Relaxed structures from a DFT study of interstitial Li at the prismatic stacking fault on (11-20) in AlN (P63mc)

They can include metastable forms and reference structures, such as a clean host or a free molecule. Learned potentials proposed many of the starting structures, and made any amorphous part.

A guest at one site (Al120LiN120, charge +1), relaxed in r2SCAN:
241
Lattice="9.9579 0 0 0 10.7633 0 -2.4895 0 23.4933" pbc="T T T"
Al 0.016 0.899 0.722
N 3.095 0.899 0.721
Al 4.995 0.899 0.723
N 8.074 0.899 0.72
N 0.606 4.488 0.721
Al 2.505 4.487 0.722
N 5.585 4.487 0.721
Al 7.484 4.488 0.722
Al 0.016 6.28 0.721
N 3.096 6.28 0.722
Al 4.995 6.28 0.723
N 8.074 6.281 0.721
N 0.606 9.869 0.719
Al 2.505 9.869 0.724
N 5.585 9.869 0.722
Al 7.485 9.869 0.722
N 0.606 1.797 2.274
Al 2.505 1.797 2.273
N 5.585 1.796 2.274
Al 7.484 1.797 2.272
Al 0.016 3.59 2.273
N 3.095 3.59 2.274
Al 4.995 3.59 2.273
N 8.074 3.59 2.274
N 0.606 7.178 2.273
Al 2.506 7.178 2.273
N 5.585 7.178 2.275
Al 7.484 7.178 2.273
Al 0.016 8.971 2.27
N 3.096 8.971 2.274
Al 4.995 8.971 2.274
N 8.074 8.972 2.274
Al 0.015 0.899 3.823
N 3.094 0.9 3.827
Al 4.994 0.898 3.824
N 8.074 0.9 3.826
N 0.605 4.487 3.827
Al 2.505 4.489 3.824
N 5.584 4.487 3.827
Al 7.483 4.489 3.824
Al 0.015 6.279 3.822
N 3.095 6.281 3.827
Al 4.994 6.28 3.824
N 8.074 6.282 3.827
N 0.605 9.869 3.823
Al 2.505 9.87 3.822
N 5.584 9.868 3.828
Al 7.483 9.87 3.824
N 0.603 1.795 5.381
Al 2.503 1.8 5.374
N 5.582 1.794 5.381
Al 7.482 1.799 5.372
Al 0.014 3.588 5.375
N 3.093 3.593 5.382
Al 4.993 3.588 5.376
N 8.072 3.593 5.381
N 0.604 7.176 5.379
Al 2.505 7.181 5.374
N 5.583 7.176 5.382
Al 7.483 7.18 5.375
Al 0.014 8.969 5.367
N 3.095 8.974 5.379
Al 4.994 8.969 5.375
N 8.072 8.974 5.383
Al 0.01 0.892 6.922
N 3.088 0.909 6.935
Al 4.987 0.89 6.922
N 8.07 0.906 6.931
N 0.602 4.479 6.934
Al 2.5 4.498 6.924
N 5.581 4.479 6.935
Al 7.479 4.498 6.923
Al 0.011 6.269 6.919
N 3.092 6.289 6.933
Al 4.991 6.271 6.925
N 8.071 6.29 6.935
N 0.603 9.864 6.922
Al 2.502 9.88 6.917
N 5.582 9.862 6.935
Al 7.478 9.879 6.924
N 0.602 1.789 8.489
Al 2.494 1.822 8.481
N 5.582 1.788 8.482
Al 7.473 1.821 8.468
Al 0.011 3.573 8.484
N 3.095 3.6 8.485
Al 4.987 3.571 8.483
N 8.076 3.598 8.481
N 0.609 7.171 8.475
Al 2.503 7.2 8.479
N 5.589 7.168 8.486
Al 7.479 7.196 8.485
Al 0.009 8.945 8.452
Al 4.997 8.948 8.481
N 3.107 8.98 8.473
N 8.076 8.982 8.491
Al 0.006 0.901 10.006
Al 4.977 0.899 9.993
N 3.085 0.965 10.012
N 8.067 0.962 9.998
N 0.61 4.432 10.011
N 5.588 4.422 10.012
Al 2.508 4.496 10.002
Al 7.483 4.487 9.998
Al 0.015 6.284 9.992
Al 4.993 6.278 10.004
N 8.077 6.341 10.015
N 3.098 6.351 10.009
N 0.627 9.81 9.961
N 5.586 9.806 10.019
Al 2.523 9.877 9.981
Al 7.482 9.87 10.011
Al 7.421 0.965 11.75
Al 0.096 9.772 11.716
N 0.58 0.923 11.837
Al 2.491 0.89 11.811
N 5.554 0.974 11.81
N 3.102 4.433 11.811
N 8.077 4.405 11.813
Al 0.013 4.519 11.802
Al 4.996 4.49 11.81
Al 2.504 6.286 11.806
N 5.585 6.343 11.816
Al 7.477 6.259 11.809
N 0.603 6.374 11.805
N 3.073 9.8 11.81
N 8.103 9.829 11.843
Al 4.971 9.871 11.807
N 3.067 1.793 13.34
Al 4.96 1.824 13.337
N 8.093 1.756 13.339
Al 0.082 1.911 13.328
Al 2.517 3.595 13.336
N 5.584 3.592 13.343
Al 7.477 3.562 13.341
N 0.624 3.655 13.337
N 8.068 7.15 13.339
Al 0.002 7.196 13.344
N 3.083 7.17 13.344
Al 4.972 7.186 13.336
Al 2.494 8.948 13.342
Al 7.426 8.892 13.323
N 5.558 8.98 13.338
Li -1.083 10.762 13.335
N 0.585 8.996 13.352
N 0.573 0.897 14.874
Al 2.488 0.893 14.901
N 5.547 0.911 14.894
Al 0.006 4.512 14.91
N 3.09 4.483 14.897
Al 4.987 4.497 14.902
N 8.067 4.469 14.893
N 0.597 6.299 14.9
Al 2.498 6.273 14.904
N 5.576 6.288 14.891
Al 7.471 6.261 14.901
N 3.065 9.859 14.9
Al 4.965 9.876 14.9
N 8.09 9.879 14.861
Al 7.418 0.921 14.954
Al 0.085 9.828 14.992
N 3.073 1.792 16.445
N 0.595 3.59 16.441
N 5.575 3.592 16.447
N 3.097 7.17 16.45
N 8.068 7.179 16.439
N 5.581 8.98 16.436
Al 7.481 8.974 16.443
Al 0.002 1.799 16.455
Al 4.97 1.805 16.464
N 8.06 1.801 16.46
Al 2.497 3.591 16.455
Al 7.473 3.596 16.463
Al 0.009 7.162 16.471
Al 4.995 7.177 16.453
N 0.621 8.947 16.5
Al 2.522 8.958 16.476
N 0.597 0.897 17.998
Al 2.498 0.897 18.012
N 5.577 0.903 18
Al 7.475 0.9 18.02
N -1.889 4.49 18.002
Al 0.011 4.482 18.012
N 3.09 4.483 18.002
Al 4.989 4.49 18.01
N 0.603 6.272 18.009
Al 2.504 6.276 18.012
N 5.582 6.283 18
Al 7.48 6.284 18.009
N -1.889 9.869 17.992
Al 0.01 9.869 18.035
N 3.097 9.869 18.009
Al 4.995 9.871 18.01
N -1.887 1.797 19.557
Al 0.012 1.796 19.564
N 3.09 1.795 19.554
Al 4.99 1.798 19.563
N 0.602 3.586 19.555
Al 2.502 3.588 19.563
N 5.581 3.591 19.554
Al 7.48 3.592 19.563
N -1.884 7.179 19.553
Al 0.015 7.175 19.567
N 3.093 7.177 19.555
Al 4.993 7.178 19.561
N 0.605 8.969 19.566
Al 2.506 8.97 19.568
N 5.584 8.972 19.552
Al 7.482 8.97 19.56
N 0.604 0.898 21.108
Al 2.504 0.898 21.115
N 5.583 0.899 21.107
Al 7.482 0.899 21.116
N -1.885 4.488 21.108
Al 0.015 4.486 21.114
N 3.094 4.486 21.108
Al 4.993 4.488 21.113
N 0.605 6.278 21.111
Al 2.505 6.279 21.115
N 5.584 6.281 21.107
Al 7.483 6.281 21.113
N -1.885 9.869 21.105
Al 0.014 9.868 21.121
N 3.095 9.869 21.111
Al 4.995 9.869 21.113
N -1.884 1.797 22.662
Al 0.016 1.796 22.665
N 3.095 1.796 22.661
Al 4.994 1.797 22.665
N 0.605 3.589 22.662
Al 2.505 3.589 22.665
N 5.584 3.59 22.661
Al 7.484 3.59 22.665
N -1.884 7.178 22.66
Al 0.016 7.177 22.666
N 3.095 7.178 22.662
Al 4.995 7.178 22.664
N 0.606 8.97 22.665
Al 2.506 8.971 22.667
N 5.585 8.971 22.66
Al 7.484 8.971 22.663

A guest at one site (Al120LiN120, charge +1), relaxed in r2SCAN:
241
Lattice="9.9579 0 0 0 10.7633 0 -2.4895 0 23.4933" pbc="T T T"
Al 0.011 0.898 0.719
N 3.091 0.897 0.716
Al 4.99 0.898 0.72
N 8.07 0.898 0.719
N 0.601 4.486 0.717
Al 2.501 4.486 0.718
N 5.58 4.487 0.718
Al 7.48 4.487 0.72
Al 0.011 6.279 0.719
N 3.091 6.279 0.717
Al 4.99 6.28 0.719
N 8.07 6.28 0.718
N 0.601 9.868 0.717
Al 2.501 9.868 0.719
N 5.58 9.868 0.718
Al 7.48 9.868 0.719
N 0.601 1.795 2.271
Al 2.5 1.796 2.267
N 5.58 1.795 2.271
Al 7.48 1.796 2.27
Al 0.011 3.588 2.27
N 3.091 3.588 2.27
Al 4.99 3.588 2.27
N 8.07 3.589 2.271
N 0.601 7.177 2.271
Al 2.5 7.177 2.269
N 5.58 7.177 2.271
Al 7.479 7.177 2.27
Al 0.011 8.97 2.269
N 3.09 8.97 2.271
Al 4.99 8.969 2.27
N 8.069 8.97 2.271
Al 0.01 0.897 3.82
N 3.09 0.898 3.819
Al 4.99 0.896 3.819
N 8.069 0.898 3.824
N 0.6 4.485 3.824
Al 2.5 4.487 3.819
N 5.58 4.485 3.823
Al 7.479 4.487 3.821
Al 0.01 6.278 3.82
N 3.09 6.28 3.823
Al 4.989 6.278 3.821
N 8.069 6.28 3.824
N 0.6 9.867 3.823
Al 2.5 9.868 3.82
N 5.579 9.866 3.824
Al 7.478 9.868 3.82
N 0.599 1.793 5.379
Al 2.499 1.798 5.364
N 5.579 1.792 5.375
Al 7.479 1.798 5.372
Al 0.009 3.586 5.372
N 3.089 3.591 5.375
Al 4.989 3.586 5.371
N 8.068 3.591 5.379
N 0.598 7.174 5.378
Al 2.498 7.179 5.371
N 5.578 7.174 5.379
Al 7.477 7.179 5.372
Al 0.009 8.967 5.369
N 3.088 8.972 5.378
Al 4.988 8.966 5.371
N 8.067 8.973 5.378
Al 0.005 0.887 6.921
N 3.087 0.903 6.918
Al 4.987 0.887 6.914
N 8.067 0.904 6.932
N 0.598 4.477 6.932
Al 2.496 4.498 6.916
N 5.577 4.478 6.929
Al 7.475 4.496 6.922
Al 0.006 6.268 6.92
N 3.087 6.288 6.931
Al 4.985 6.269 6.921
N 8.065 6.287 6.932
N 0.597 9.86 6.928
Al 2.495 9.875 6.919
N 5.573 9.858 6.932
Al 7.471 9.877 6.918
Al 2.494 1.822 8.449
N 0.603 1.785 8.488
N 5.591 1.786 8.47
Al 7.481 1.819 8.478
Al 0.006 3.571 8.482
N 3.094 3.595 8.472
Al 4.988 3.566 8.475
N 8.074 3.599 8.482
N 0.603 7.169 8.478
Al 2.495 7.194 8.481
N 5.58 7.166 8.482
Al 7.472 7.196 8.48
Al -0.001 8.946 8.465
Al 4.978 8.944 8.477
N 3.086 8.978 8.486
N 8.066 8.979 8.479
Al 0.009 0.897 10.007
Al 5.008 0.89 9.978
N 3.111 0.957 9.958
N 8.071 0.96 10.016
N 0.603 4.426 10.011
N 5.582 4.416 10.006
Al 2.5 4.482 9.989
Al 7.478 4.489 10.001
Al 0.01 6.28 9.995
N 3.094 6.335 10.008
Al 4.992 6.27 9.999
N 8.073 6.345 10.008
N 0.594 9.804 9.995
N 5.57 9.802 10.009
Al 2.491 9.866 10.003
Al 7.461 9.867 9.99
Al 2.581 0.995 11.713
Al -0.052 9.802 11.746
N 0.63 0.938 11.84
Al 7.456 0.895 11.804
N 5.557 0.966 11.806
N 3.087 4.393 11.802
N 8.069 4.424 11.813
Al 0.003 4.508 11.806
Al 4.989 4.481 11.803
Al 2.498 6.247 11.799
N 5.586 6.333 11.808
Al 7.481 6.277 11.806
N 0.603 6.362 11.809
N 3.065 9.844 11.834
N 8.039 9.793 11.807
Al 4.976 9.877 11.807
Li 1.401 0.005 13.332
N 3.07 1.771 13.349
Al 4.979 1.819 13.339
N 8.043 1.787 13.335
Al -0.048 1.875 13.32
N 0.594 3.617 13.336
Al 2.487 3.571 13.341
N 5.568 3.597 13.341
Al 7.456 3.58 13.333
N 3.108 7.112 13.334
Al 0.004 7.205 13.337
Al 5.002 7.172 13.333
N 8.069 7.174 13.34
Al 2.566 8.855 13.325
Al 7.444 8.942 13.334
N 0.62 9.011 13.336
N 5.551 8.974 13.337
N 0.617 0.888 14.858
N 5.55 0.908 14.897
Al 7.45 0.891 14.897
Al -0.002 4.505 14.898
N 3.081 4.467 14.897
Al 4.983 4.493 14.901
N 8.061 4.478 14.887
N 0.593 6.297 14.889
Al 2.491 6.254 14.907
N 5.575 6.284 14.894
Al 7.472 6.27 14.899
N 3.057 9.87 14.871
Al 4.973 9.874 14.897
N 8.032 9.856 14.891
Al 2.57 0.939 14.989
Al -0.055 9.845 14.951
Al 0.007 1.793 16.44
N 8.066 1.787 16.433
N 0.595 3.587 16.436
N 5.581 3.597 16.447
Al 7.48 3.589 16.449
N 3.08 7.176 16.438
N 8.059 7.174 16.444
N 5.558 8.974 16.442
N 3.106 1.82 16.496
Al 5.007 1.809 16.473
Al 2.494 3.605 16.468
Al -0.001 7.17 16.459
Al 4.981 7.176 16.451
N 0.586 8.965 16.457
Al 2.487 8.968 16.451
Al 7.454 8.961 16.461
N 0.596 0.898 17.989
Al 2.494 0.898 18.032
N 5.582 0.897 18.006
Al 7.48 0.895 18.006
N -1.891 4.483 17.997
Al 0.007 4.483 18.006
N 3.088 4.494 18.006
Al 4.989 4.491 18.009
N 0.596 6.277 17.999
Al 2.496 6.284 18.009
N 5.574 6.284 17.999
Al 7.474 6.277 18.006
N -1.896 9.864 17.997
Al 0.002 9.866 18.017
N 3.081 9.87 17.994
Al 4.982 9.87 18.008
N -1.889 1.795 19.549
N 0.6 3.588 19.55
Al 0.008 1.797 19.557
N 3.09 1.798 19.563
Al 4.99 1.797 19.565
Al 2.5 3.592 19.564
N 5.578 3.59 19.552
Al 7.478 3.588 19.558
N -1.892 7.176 19.551
Al 0.007 7.175 19.56
N 3.087 7.18 19.552
Al 4.987 7.178 19.559
N 0.598 8.97 19.554
Al 2.497 8.971 19.561
N 5.575 8.972 19.551
Al 7.474 8.969 19.56
N 0.599 0.897 21.102
Al 2.499 0.898 21.117
N 5.58 0.898 21.108
Al 7.479 0.898 21.11
N -1.889 4.486 21.104
Al 0.01 4.486 21.109
N 3.09 4.488 21.108
Al 4.989 4.487 21.112
N 0.6 6.279 21.105
Al 2.499 6.281 21.111
N 5.578 6.28 21.105
Al 7.478 6.279 21.11
N -1.89 9.867 21.104
Al 0.009 9.867 21.112
N 3.089 9.869 21.105
Al 4.989 9.869 21.111
N -1.888 1.795 22.657
Al 0.011 1.796 22.66
N 3.091 1.796 22.661
Al 4.99 1.796 22.663
N 0.601 3.588 22.657
Al 2.501 3.589 22.663
N 5.58 3.589 22.658
Al 7.479 3.589 22.661
N -1.889 7.177 22.657
Al 0.011 7.177 22.661
N 3.09 7.178 22.658
Al 4.99 7.177 22.662
N 0.601 8.97 22.658
Al 2.5 8.97 22.662
N 5.579 8.97 22.658
Al 7.479 8.97 22.661

A guest at one site (Al120LiN120, charge +1), relaxed in r2SCAN:
241
Lattice="9.9579 0 0 0 10.7633 0 -2.4895 0 23.4933" pbc="T T T"
Al 0.017 0.896 0.723
N 3.096 0.896 0.724
Al 4.996 0.896 0.722
N 8.075 0.896 0.726
N 0.606 4.484 0.725
Al 2.506 4.484 0.721
N 5.586 4.484 0.724
Al 7.485 4.484 0.722
Al 0.017 6.278 0.722
N 3.096 6.278 0.724
Al 4.996 6.278 0.722
N 8.075 6.278 0.725
N 0.606 9.866 0.725
Al 2.506 9.866 0.721
N 5.585 9.866 0.724
Al 7.485 9.866 0.723
N 0.606 1.793 2.281
Al 2.506 1.794 2.273
N 5.585 1.793 2.279
Al 7.485 1.794 2.275
Al 0.016 3.587 2.275
N 3.095 3.587 2.277
Al 4.995 3.587 2.273
N 8.074 3.588 2.28
N 0.606 7.175 2.279
Al 2.505 7.176 2.273
N 5.585 7.175 2.278
Al 7.484 7.176 2.274
Al 0.016 8.969 2.274
N 3.095 8.969 2.278
Al 4.995 8.969 2.273
N 8.074 8.969 2.279
Al 0.014 0.895 3.828
N 3.094 0.898 3.832
Al 4.994 0.896 3.825
N 8.073 0.898 3.834
N 0.604 4.483 3.835
Al 2.504 4.487 3.822
N 5.584 4.484 3.831
Al 7.483 4.486 3.826
Al 0.014 6.278 3.825
N 3.094 6.279 3.831
Al 4.994 6.278 3.825
N 8.073 6.279 3.832
N 0.604 9.866 3.834
Al 2.504 9.868 3.824
N 5.583 9.866 3.831
Al 7.483 9.867 3.826
N 0.604 1.791 5.395
Al 2.503 1.798 5.375
N 5.582 1.792 5.388
Al 7.482 1.797 5.379
Al 0.011 3.584 5.38
N 3.092 3.591 5.383
Al 4.994 3.586 5.376
N 8.071 3.59 5.389
N 0.603 7.172 5.388
Al 2.503 7.179 5.375
N 5.581 7.174 5.386
Al 7.481 7.178 5.377
Al 0.012 8.967 5.379
N 3.091 8.973 5.386
Al 4.993 8.968 5.377
N 8.071 8.972 5.388
Al 0.009 0.889 6.932
N 3.09 0.906 6.939
Al 4.99 0.887 6.927
N 8.07 0.908 6.946
N 0.599 4.471 6.95
Al 2.498 4.497 6.916
N 5.58 4.477 6.937
Al 7.477 4.494 6.93
Al 0.007 6.264 6.924
N 3.09 6.288 6.941
Al 4.99 6.27 6.927
N 8.069 6.284 6.938
N 0.597 9.859 6.947
Al 2.496 9.879 6.922
N 5.58 9.861 6.937
Al 7.478 9.876 6.929
N 0.612 1.783 8.524
Al 2.516 1.81 8.478
N 5.571 1.785 8.494
Al 7.463 1.815 8.489
Al 0 3.569 8.494
N 3.094 3.604 8.481
Al 4.991 3.57 8.483
N 8.071 3.596 8.5
N 0.611 7.151 8.487
Al 2.502 7.216 8.477
N 5.585 7.171 8.485
Al 7.476 7.194 8.484
Al 0.002 8.928 8.483
N 3.093 8.993 8.483
Al 4.987 8.952 8.482
N 8.072 8.974 8.49
Al -0.042 0.8 9.963
Al 4.987 0.896 10.022
N 8.05 0.941 10.009
N 5.573 4.432 10.01
Al 7.468 4.495 10.014
Al 2.562 4.589 9.953
Al 0.009 6.284 10.01
Al 5.005 6.296 10.015
N 8.075 6.341 10.015
N 3.104 6.39 10.023
N 0.6 9.769 10.022
N 5.572 9.8 10.014
Al 2.497 9.862 10.007
Al 7.464 9.853 10.012
N 3.072 0.987 10.052
N 0.635 4.382 10.061
Li 1.35 2.69 10.917
N 5.573 0.948 11.825
Al 7.468 0.885 11.82
N 0.635 0.997 11.773
N 3.072 4.393 11.782
N 8.05 4.438 11.826
Al 4.986 4.483 11.812
Al 2.497 6.281 11.827
N 5.572 6.343 11.82
Al 7.464 6.29 11.822
N 0.6 6.374 11.813
N 3.104 9.753 11.812
Al 5.005 9.847 11.819
N 8.075 9.802 11.819
Al 0.009 9.859 11.824
Al 2.562 0.791 11.881
Al -0.042 4.579 11.871
Al 0 1.811 13.34
N 8.071 1.783 13.335
N 0.612 3.596 13.31
N 5.57 3.594 13.34
Al 7.463 3.565 13.345
N 8.072 7.169 13.345
N 0.61 8.992 13.347
N 5.585 8.972 13.349
N 3.094 1.776 13.354
Al 4.991 1.809 13.352
Al 2.516 3.569 13.356
N 3.093 7.15 13.352
Al 0.002 7.215 13.352
Al 4.987 7.191 13.352
Al 2.502 8.927 13.357
Al 7.476 8.949 13.35
N 0.599 0.908 14.885
Al 2.498 0.882 14.918
N 5.58 0.902 14.897
Al 7.477 0.885 14.905
Al 0.009 4.491 14.902
N 3.089 4.474 14.896
Al 4.99 4.493 14.908
N 8.07 4.471 14.889
N 0.597 6.284 14.888
Al 2.496 6.264 14.912
N 5.58 6.282 14.897
Al 7.478 6.267 14.905
Al 0.007 9.879 14.91
N 3.09 9.854 14.894
Al 4.99 9.873 14.907
N 8.069 9.859 14.896
N 8.071 1.79 16.445
N 0.603 3.588 16.44
N 5.581 3.588 16.447
N 3.091 7.17 16.448
N 8.071 7.17 16.446
N 0.603 8.971 16.446
N 5.581 8.969 16.449
Al 0.011 1.795 16.454
N 3.092 1.789 16.451
Al 4.993 1.794 16.459
Al 2.503 3.581 16.46
Al 7.482 3.583 16.455
Al 0.011 7.176 16.456
Al 4.993 7.175 16.458
Al 2.503 8.963 16.459
Al 7.481 8.965 16.457
N 0.604 0.896 17.999
Al 2.504 0.893 18.012
N 5.584 0.896 18.004
Al 7.483 0.894 18.008
N -1.885 4.482 18
Al 0.014 4.484 18.006
N 3.094 4.482 18.002
Al 4.994 4.484 18.009
N 0.604 6.277 18
Al 2.504 6.275 18.01
N 5.583 6.277 18.003
Al 7.483 6.276 18.008
N -1.885 9.863 18.002
Al 0.014 9.865 18.009
N 3.094 9.863 18.003
Al 4.994 9.865 18.01
N -1.884 1.792 19.555
Al 0.016 1.793 19.559
N 3.095 1.792 19.557
Al 4.995 1.793 19.562
N 0.606 3.586 19.553
Al 2.505 3.585 19.561
N 5.585 3.586 19.556
Al 7.484 3.585 19.56
N -1.884 7.174 19.555
Al 0.016 7.174 19.56
N 3.095 7.174 19.556
Al 4.995 7.174 19.561
N 0.606 8.968 19.555
Al 2.505 8.967 19.561
N 5.585 8.968 19.557
Al 7.484 8.967 19.561
N 0.606 0.896 21.109
Al 2.506 0.895 21.113
N 5.586 0.896 21.111
Al 7.485 0.895 21.112
N -1.883 4.483 21.109
Al 0.017 4.484 21.11
N 3.096 4.483 21.109
Al 4.996 4.484 21.112
N 0.606 6.277 21.109
Al 2.506 6.277 21.112
N 5.585 6.277 21.11
Al 7.485 6.277 21.112
N -1.883 9.865 21.11
Al 0.017 9.865 21.112
N 3.096 9.865 21.11
Al 4.996 9.865 21.113
N -1.883 1.793 22.664
Al 0.017 1.793 22.663
N 3.096 1.793 22.664
Al 4.996 1.793 22.665
N 0.607 3.587 22.662
Al 2.507 3.586 22.664
N 5.586 3.587 22.664
Al 7.485 3.586 22.664
N -1.883 7.175 22.664
Al 0.017 7.175 22.663
N 3.096 7.175 22.663
Al 4.996 7.175 22.664
N 0.607 8.968 22.663
Al 2.507 8.968 22.664
N 5.586 8.968 22.664
Al 7.485 8.968 22.664

A guest at one site (Al120LiN120, charge +1), relaxed in r2SCAN:
241
Lattice="9.9579 0 0 0 10.7633 0 -2.4895 0 23.4933" pbc="T T T"
Al 0.016 0.887 0.716
N 3.096 0.888 0.719
Al 4.995 0.887 0.718
N 8.074 0.888 0.72
N 0.606 4.476 0.719
Al 2.506 4.476 0.717
N 5.585 4.475 0.721
Al 7.485 4.476 0.718
Al 0.016 6.269 0.716
N 3.096 6.269 0.719
Al 4.995 6.269 0.718
N 8.074 6.269 0.72
N 0.606 9.857 0.719
Al 2.506 9.858 0.717
N 5.585 9.857 0.72
Al 7.485 9.857 0.717
N 0.605 1.784 2.272
Al 2.505 1.785 2.268
N 5.584 1.784 2.275
Al 7.484 1.785 2.27
Al 0.016 3.578 2.268
N 3.095 3.578 2.274
Al 4.995 3.578 2.27
N 8.074 3.578 2.276
N 0.605 7.166 2.273
Al 2.505 7.167 2.268
N 5.584 7.166 2.274
Al 7.484 7.166 2.269
Al 0.015 8.959 2.268
N 3.095 8.96 2.273
Al 4.994 8.959 2.269
N 8.074 8.96 2.274
Al 0.014 0.885 3.817
N 3.094 0.888 3.826
Al 4.993 0.886 3.821
N 8.072 0.889 3.831
N 0.604 4.474 3.827
Al 2.504 4.476 3.82
N 5.583 4.474 3.83
Al 7.482 4.476 3.823
Al 0.014 6.268 3.819
N 3.093 6.269 3.826
Al 4.993 6.268 3.821
N 8.072 6.27 3.829
N 0.604 9.856 3.826
Al 2.504 9.858 3.82
N 5.583 9.856 3.827
Al 7.482 9.858 3.82
N 0.602 1.781 5.378
Al 2.504 1.786 5.371
N 5.581 1.782 5.385
Al 7.479 1.788 5.375
Al 0.013 3.573 5.37
N 3.091 3.58 5.383
Al 4.992 3.575 5.374
N 8.071 3.581 5.39
N 0.601 7.162 5.381
Al 2.503 7.168 5.372
N 5.581 7.163 5.383
Al 7.479 7.168 5.374
Al 0.013 8.956 5.37
N 3.091 8.961 5.381
Al 4.991 8.957 5.372
N 8.071 8.963 5.383
Al 0.008 0.875 6.911
N 3.09 0.895 6.932
Al 4.987 0.878 6.925
N 8.067 0.9 6.945
N 0.6 4.466 6.934
Al 2.5 4.485 6.922
N 5.58 4.463 6.941
Al 7.477 4.483 6.927
Al 0.006 6.256 6.917
N 3.09 6.274 6.932
Al 4.988 6.259 6.925
N 8.065 6.276 6.942
N 0.6 9.847 6.936
Al 2.5 9.865 6.922
N 5.579 9.851 6.933
Al 7.475 9.871 6.919
N 0.604 1.768 8.476
Al 2.501 1.802 8.478
N 5.581 1.775 8.495
Al 7.468 1.803 8.489
Al 0.026 3.562 8.473
N 3.081 3.587 8.489
Al 4.973 3.557 8.484
N 8.08 3.588 8.519
N 0.603 7.142 8.478
Al 2.497 7.183 8.477
N 5.582 7.161 8.485
Al 7.47 7.207 8.478
Al 0.012 8.919 8.472
Al 4.986 8.941 8.479
N 3.095 8.964 8.48
N 8.078 8.984 8.482
Al 0.072 0.783 9.948
N 3.083 0.94 10.005
Al 4.978 0.877 10.01
N 0.582 4.385 10.047
N 5.56 4.431 10.004
Al 2.497 4.475 10.017
Al 7.426 4.571 9.958
Al 0.007 6.273 10.002
N 3.082 6.335 10.009
Al 4.974 6.282 10.007
N 8.068 6.366 10.017
N 0.614 9.745 10.018
Al 2.515 9.839 10.01
N 5.585 9.794 10.01
Al 7.477 9.851 10.005
N 8.103 0.989 10.056
Li -1.14 2.682 10.913
Al 2.497 0.888 11.807
N 5.56 0.933 11.821
N 0.582 0.979 11.777
N 3.083 4.424 11.82
N 8.103 4.375 11.768
Al 4.978 4.487 11.815
Al 2.515 6.288 11.814
N 5.585 6.333 11.814
Al 7.477 6.276 11.819
N 0.614 6.382 11.807
N 3.082 9.792 11.815
Al 4.974 9.845 11.817
N 8.068 9.761 11.807
Al 0.007 9.855 11.822
Al 7.426 0.793 11.867
Al 0.072 4.581 11.876
N 3.081 1.777 13.335
Al 4.973 1.807 13.34
N 8.08 1.776 13.305
N 0.604 3.596 13.348
Al 2.501 3.562 13.347
N 5.581 3.589 13.33
Al 7.468 3.561 13.335
N 8.079 7.143 13.342
N 3.095 7.163 13.344
Al 4.986 7.186 13.346
Al 2.497 8.944 13.348
Al 7.47 8.92 13.347
N 0.603 8.985 13.346
N 5.582 8.966 13.34
Al 0.026 1.802 13.351
Al 0.012 7.208 13.352
N 0.6 0.898 14.891
Al 2.5 0.879 14.903
N 5.58 0.9 14.884
Al 7.477 0.881 14.897
Al 0.008 4.489 14.913
N 3.09 4.469 14.892
Al 4.987 4.486 14.9
N 8.067 4.464 14.88
N 0.6 6.281 14.889
Al 2.501 6.262 14.903
N 5.579 6.276 14.891
Al 7.475 6.256 14.906
Al 0.006 9.871 14.907
N 3.09 9.853 14.892
Al 4.988 9.868 14.9
N 8.065 9.851 14.883
N 3.092 1.784 16.442
N 8.071 1.783 16.435
N 0.602 3.583 16.446
N 5.581 3.582 16.44
Al 7.479 3.576 16.449
N 3.091 7.166 16.444
N 8.071 7.165 16.441
N 0.601 8.965 16.443
N 5.581 8.965 16.441
Al 0.014 1.791 16.455
Al 4.992 1.789 16.45
Al 2.504 3.578 16.454
Al 0.013 7.172 16.454
Al 4.991 7.17 16.452
Al 2.503 8.96 16.453
Al 7.479 8.959 16.451
N 0.604 0.89 17.997
Al 2.504 0.888 18.004
N 5.583 0.89 17.995
Al 7.482 0.887 18.001
N -1.886 4.475 17.994
Al 0.014 4.479 18.007
N 3.094 4.476 17.999
Al 4.993 4.478 18.003
N 0.604 6.272 17.998
Al 2.504 6.27 18.005
N 5.583 6.272 17.997
Al 7.482 6.27 18.004
N -1.886 9.858 17.995
Al 0.014 9.86 18.005
N 3.093 9.858 17.998
Al 4.993 9.86 18.003
N -1.884 1.786 19.548
Al 0.016 1.786 19.556
N 3.095 1.786 19.551
Al 4.995 1.786 19.555
N 0.605 3.58 19.552
Al 2.505 3.579 19.557
N 5.584 3.58 19.55
Al 7.484 3.579 19.554
N -1.884 7.167 19.55
Al 0.016 7.168 19.557
N 3.095 7.167 19.552
Al 4.994 7.168 19.556
N 0.605 8.961 19.551
Al 2.505 8.961 19.556
N 5.584 8.962 19.55
Al 7.484 8.961 19.555
N 0.606 0.888 21.105
Al 2.506 0.888 21.107
N 5.585 0.889 21.104
Al 7.485 0.888 21.106
N -1.884 4.476 21.104
Al 0.016 4.477 21.108
N 3.096 4.476 21.106
Al 4.995 4.477 21.107
N 0.606 6.27 21.105
Al 2.506 6.27 21.108
N 5.585 6.27 21.105
Al 7.485 6.27 21.107
N -1.884 9.858 21.104
Al 0.016 9.858 21.108
N 3.096 9.858 21.106
Al 4.995 9.858 21.107
N -1.883 1.785 22.658
Al 0.017 1.785 22.659
N 3.096 1.785 22.659
Al 4.996 1.785 22.659
N 0.606 3.579 22.659
Al 2.506 3.579 22.66
N 5.585 3.579 22.66
Al 7.485 3.579 22.658
N -1.883 7.167 22.659
Al 0.017 7.167 22.659
N 3.096 7.167 22.66
Al 4.995 7.167 22.659
N 0.606 8.96 22.659
Al 2.506 8.96 22.659
N 5.585 8.961 22.659
Al 7.485 8.96 22.658
